Relaxed crystal structures

LaPd3 (Pm-3m), relaxed in r2SCAN+rVV10:
{"group": "Pm-3m", "cell": {"a": 4.178}, "sites": [["La", "1a", 0, 0, 0], ["Pd", "3c", 0, 0.5, 0.5]]}

YPt3 (Pm-3m), relaxed in r2SCAN+rVV10:
{"group": "Pm-3m", "cell": {"a": 4.079}, "sites": [["Y", "1a", 0, 0, 0], ["Pt", "3c", 0, 0.5, 0.5]]}

LaPd2Pt (P4/mmm), relaxed in r2SCAN+rVV10:
{"group": "P4/mmm", "cell": {"a": 4.194, "c": 4.165}, "sites": [["La", "1a", 0, 0, 0], ["Pt", "1c", 0.5, 0.5, 0], ["Pd", "2e", 0, 0.5, 0.5]]}

LaMgPd2 (Fm-3m), relaxed in r2SCAN+rVV10:
{"group": "Fm-3m", "cell": {"a": 6.936}, "sites": [["La", "4a", 0, 0, 0], ["Mg", "4b", 0.5, 0.5, 0.5], ["Pd", "8c", 0.25, 0.25, 0.25]]}

LaPd3 (I4/mmm), relaxed in r2SCAN+rVV10:
{"group": "I4/mmm", "cell": {"a": 4.211, "c": 8.36}, "sites": [["La", "2a", 0, 0, 0], ["Pd", "2b", 0, 0, 0.5], ["Pd", "4d", 0, 0.5, 0.25]]}

LaPt2 (Fd-3m), relaxed in r2SCAN+rVV10:
{"group": "Fd-3m", "origin": 2, "cell": {"a": 7.788}, "sites": [["La", "8a", 0.125, 0.125, 0.125], ["Pt", "16d", 0.5, 0.5, 0.5]]}
